Relaxed structures from a DFT study of CH3CHNCH3 adsorbed on Si-terminated MnP-type RhSi(011) (axes b < a < c)

They can include metastable forms and reference structures, such as a clean host or a free molecule. Learned potentials proposed many of the starting structures, and made any amorphous part.

A slab (C3H7NRh48Si48), relaxed in rev-vdW-DF2 with the first 48 atoms held:
107
Lattice="13.2151 0 0 -5.5688 11.9845 0 0 0 25" pbc="T T F"
Si 12.645 1.027 6
Si 5.431 1.414 6
Si 7.949 4.023 6
Si 0.735 4.41 6
Si 3.253 7.019 6
Si 9.255 7.406 6
Si -1.443 10.016 6
Si 4.559 10.403 6
Rh 10.353 0.718 6.726
Rh 1.421 2.201 6.726
Rh 5.657 3.714 6.726
Rh 9.94 5.197 6.726
Rh 0.961 6.71 6.726
Rh 5.244 8.194 6.726
Rh -3.735 9.707 6.726
Rh 0.548 11.19 6.726
Rh 3.475 0.243 6.992
Rh 7.711 1.756 6.992
Rh -1.221 3.239 6.992
Rh 3.015 4.752 6.992
Rh 7.298 6.235 6.992
Rh -1.681 7.748 6.992
Rh 2.602 9.231 6.992
Rh 6.838 10.744 6.992
Si 3.701 2.543 7.718
Si 9.702 2.93 7.718
Si -0.995 5.539 7.718
Si 5.006 5.926 7.718
Si 7.524 8.535 7.718
Si 0.31 8.922 7.718
Si 2.828 11.531 7.718
Si -4.386 11.918 7.718
Si 0.161 2.173 8.795
Si 6.162 2.559 8.795
Si 8.68 5.169 8.795
Si 1.466 5.556 8.795
Si 3.984 8.165 8.795
Si -3.23 8.552 8.795
Si -0.712 11.161 8.795
Si 5.289 11.548 8.795
Rh 6.848 0.35 9.521
Rh 11.084 1.863 9.521
Rh 2.152 3.346 9.521
Rh 6.388 4.859 9.521
Rh -2.544 6.343 9.521
Rh 1.692 7.856 9.521
Rh 5.975 9.339 9.521
Rh -3.004 10.852 9.521
Rh 4.223 1.396 9.733
Rh 8.441 2.923 9.729
Rh -0.471 4.392 9.723
Rh 3.746 5.916 9.731
Rh 8.047 7.388 9.733
Rh -0.95 8.912 9.734
Rh 3.351 10.386 9.732
Rh 7.568 11.912 9.732
Si 9.127 0.718 10.473
Si 1.929 1.085 10.479
Si 4.427 3.706 10.482
Si 10.458 4.076 10.468
Si -0.268 6.701 10.485
Si 5.754 7.074 10.482
Si 8.25 9.701 10.48
Si 1.057 10.073 10.487
Si 5.619 0.466 11.667
Si 11.676 0.818 11.691
Si 0.918 3.468 11.661
Si 7.006 3.785 11.661
Si 9.446 6.459 11.67
Si 2.315 6.793 11.666
Si 4.744 9.447 11.659
Si -2.377 9.785 11.666
Rh -1.377 3.175 12.241
Rh 3.315 0.174 12.262
Rh 7.716 1.571 12.251
Rh 3.016 4.581 12.268
Rh 7.143 6.159 12.264
Rh -1.683 7.572 12.272
Rh 2.443 9.162 12.268
Rh 6.832 10.576 12.263
Rh 0.71 1.173 12.5
Rh 5.016 2.642 12.505
Rh 9.23 4.15 12.468
Rh 0.323 5.643 12.504
Rh 4.544 7.162 12.504
Rh 8.838 8.637 12.499
Rh -0.155 10.164 12.506
Rh 4.137 11.619 12.465
Si 2.708 2.348 13.04
Si 5.244 4.949 13.043
Si -1.986 5.324 13.049
Si 0.546 7.947 13.044
Si 6.539 8.341 13.038
Si -4.153 10.945 13.032
Si 1.844 11.344 13.062
Si 9.932 1.952 13.181
H 8.536 4.033 14.984
H 12.274 1.425 15.063
N 10.205 1.8 15.062
H 7.515 2.609 15.068
H 5.684 11.958 15.111
C 11.358 0.997 15.498
C 8.262 3.185 15.647
C 9.446 2.355 15.953
H 11.423 0.99 16.595
H 7.805 3.573 16.565
H 9.718 2.188 17.004

A slab (C3H7NRh48Si48), relaxed in rev-vdW-DF2 with the first 48 atoms held:
107
Lattice="13.2151 0 0 -5.5688 11.9845 0 0 0 25" pbc="T T F"
Si 12.645 1.027 6
Si 5.431 1.414 6
Si 7.949 4.023 6
Si 0.735 4.41 6
Si 3.253 7.019 6
Si 9.255 7.406 6
Si -1.443 10.016 6
Si 4.559 10.403 6
Rh 10.353 0.718 6.726
Rh 1.421 2.201 6.726
Rh 5.657 3.714 6.726
Rh 9.94 5.197 6.726
Rh 0.961 6.71 6.726
Rh 5.244 8.194 6.726
Rh -3.735 9.707 6.726
Rh 0.548 11.19 6.726
Rh 3.475 0.243 6.992
Rh 7.711 1.756 6.992
Rh -1.221 3.239 6.992
Rh 3.015 4.752 6.992
Rh 7.298 6.235 6.992
Rh -1.681 7.748 6.992
Rh 2.602 9.231 6.992
Rh 6.838 10.744 6.992
Si 3.701 2.543 7.718
Si 9.702 2.93 7.718
Si -0.995 5.539 7.718
Si 5.006 5.926 7.718
Si 7.524 8.535 7.718
Si 0.31 8.922 7.718
Si 2.828 11.531 7.718
Si -4.386 11.918 7.718
Si 0.161 2.173 8.795
Si 6.162 2.559 8.795
Si 8.68 5.169 8.795
Si 1.466 5.556 8.795
Si 3.984 8.165 8.795
Si -3.23 8.552 8.795
Si -0.712 11.161 8.795
Si 5.289 11.548 8.795
Rh 6.848 0.35 9.521
Rh 11.084 1.863 9.521
Rh 2.152 3.346 9.521
Rh 6.388 4.859 9.521
Rh -2.544 6.343 9.521
Rh 1.692 7.856 9.521
Rh 5.975 9.339 9.521
Rh -3.004 10.852 9.521
Rh 4.225 1.396 9.723
Rh 8.441 2.92 9.731
Rh -0.472 4.392 9.733
Rh 3.746 5.916 9.734
Rh 8.047 7.39 9.732
Rh -0.951 8.916 9.732
Rh 3.351 10.384 9.733
Rh 7.568 11.911 9.729
Si 9.123 0.71 10.482
Si 1.939 1.08 10.468
Si 4.428 3.704 10.485
Si 10.45 4.078 10.482
Si -0.269 6.704 10.48
Si 5.753 7.077 10.487
Si 8.254 9.706 10.473
Si 1.056 10.073 10.479
Si 5.614 0.471 11.661
Si 11.702 0.789 11.662
Si 0.926 3.462 11.67
Si 7.011 3.797 11.666
Si 9.44 6.451 11.659
Si 2.318 6.788 11.666
Si 4.746 9.455 11.667
Si -2.412 9.806 11.691
Rh 3.319 0.179 12.242
Rh 7.712 1.585 12.268
Rh -1.376 3.162 12.264
Rh 3.012 4.575 12.272
Rh 7.138 6.165 12.268
Rh -1.687 7.58 12.263
Rh 2.442 9.162 12.262
Rh 6.843 10.559 12.251
Rh 0.71 1.154 12.468
Rh 5.018 2.647 12.504
Rh 9.24 4.165 12.504
Rh 0.319 5.641 12.499
Rh 4.541 7.167 12.506
Rh 8.833 8.622 12.464
Rh -0.163 10.161 12.5
Rh 4.143 11.63 12.505
Si 9.939 1.952 13.043
Si 2.71 2.327 13.049
Si 5.242 4.951 13.044
Si -1.98 5.345 13.038
Si 0.543 7.949 13.032
Si 1.835 11.336 13.04
Si 6.54 8.348 13.062
Si -4.157 10.94 13.181
H 0.013 1.033 14.986
H -2.837 8.96 15.107
H -1.815 10.411 15.064
N -3.884 10.786 15.062
H 6.64 11.591 15.071
C -2.731 9.982 15.498
C 12.956 0.184 15.649
C -4.644 11.338 15.954
H 12.499 0.571 16.567
H -2.668 9.972 16.594
H -4.372 11.169 17.005

A slab (C3H7NRh48Si48), relaxed in rev-vdW-DF2 with the first 48 atoms held:
107
Lattice="13.2151 0 0 -5.5688 11.9845 0 0 0 25" pbc="T T F"
Si 12.645 1.027 6
Si 5.431 1.414 6
Si 7.949 4.023 6
Si 0.735 4.41 6
Si 3.253 7.019 6
Si 9.255 7.406 6
Si -1.443 10.016 6
Si 4.559 10.403 6
Rh 10.353 0.718 6.726
Rh 1.421 2.201 6.726
Rh 5.657 3.714 6.726
Rh 9.94 5.197 6.726
Rh 0.961 6.71 6.726
Rh 5.244 8.194 6.726
Rh -3.735 9.707 6.726
Rh 0.548 11.19 6.726
Rh 3.475 0.243 6.992
Rh 7.711 1.756 6.992
Rh -1.221 3.239 6.992
Rh 3.015 4.752 6.992
Rh 7.298 6.235 6.992
Rh -1.681 7.748 6.992
Rh 2.602 9.231 6.992
Rh 6.838 10.744 6.992
Si 3.701 2.543 7.718
Si 9.702 2.93 7.718
Si -0.995 5.539 7.718
Si 5.006 5.926 7.718
Si 7.524 8.535 7.718
Si 0.31 8.922 7.718
Si 2.828 11.531 7.718
Si -4.386 11.918 7.718
Si 0.161 2.173 8.795
Si 6.162 2.559 8.795
Si 8.68 5.169 8.795
Si 1.466 5.556 8.795
Si 3.984 8.165 8.795
Si -3.23 8.552 8.795
Si -0.712 11.161 8.795
Si 5.289 11.548 8.795
Rh 6.848 0.35 9.521
Rh 11.084 1.863 9.521
Rh 2.152 3.346 9.521
Rh 6.388 4.859 9.521
Rh -2.544 6.343 9.521
Rh 1.692 7.856 9.521
Rh 5.975 9.339 9.521
Rh -3.004 10.852 9.521
Rh 4.224 1.396 9.728
Rh 8.441 2.92 9.732
Rh -0.473 4.391 9.732
Rh 3.746 5.915 9.733
Rh 8.048 7.392 9.734
Rh -0.951 8.916 9.733
Rh 3.351 10.385 9.732
Rh 7.568 11.911 9.725
Si 9.122 0.71 10.482
Si 1.94 1.077 10.471
Si 4.427 3.705 10.485
Si 10.449 4.078 10.482
Si -0.268 6.702 10.476
Si 5.753 7.078 10.486
Si 8.256 9.706 10.477
Si 1.058 10.073 10.475
Si 5.61 0.472 11.662
Si 11.699 0.789 11.66
Si 0.926 3.462 11.67
Si 7.01 3.796 11.666
Si 9.438 6.454 11.661
Si 2.321 6.786 11.664
Si 4.746 9.454 11.667
Si -2.413 9.806 11.685
Rh 6.843 10.56 12.24
Rh 3.314 0.172 12.255
Rh 7.71 1.584 12.267
Rh -1.377 3.163 12.263
Rh 3.012 4.575 12.272
Rh 7.138 6.167 12.267
Rh -1.688 7.578 12.258
Rh 2.442 9.161 12.259
Rh 0.704 1.153 12.458
Rh 5.016 2.647 12.503
Rh 9.239 4.166 12.504
Rh 0.318 5.64 12.497
Rh 4.541 7.168 12.506
Rh 8.837 8.628 12.479
Rh -0.162 10.16 12.495
Rh 4.142 11.63 12.503
Si 9.938 1.952 13.042
Si 5.241 4.951 13.044
Si -1.981 5.344 13.036
Si 0.547 7.946 13.022
Si 1.835 11.336 13.037
Si 2.705 2.325 13.05
Si 6.54 8.351 13.063
Si -4.163 10.942 13.202
H -2.445 8.84 14.788
H -1.486 10.305 14.824
N -4.17 10.976 15.11
H 0.303 0.783 15.274
H 6.975 11.284 15.333
C -2.14 9.668 15.461
C -5.296 11.739 15.668
C -3.306 10.439 15.915
H -1.56 9.271 16.302
H -5.24 11.753 16.765
H -3.469 10.59 16.99
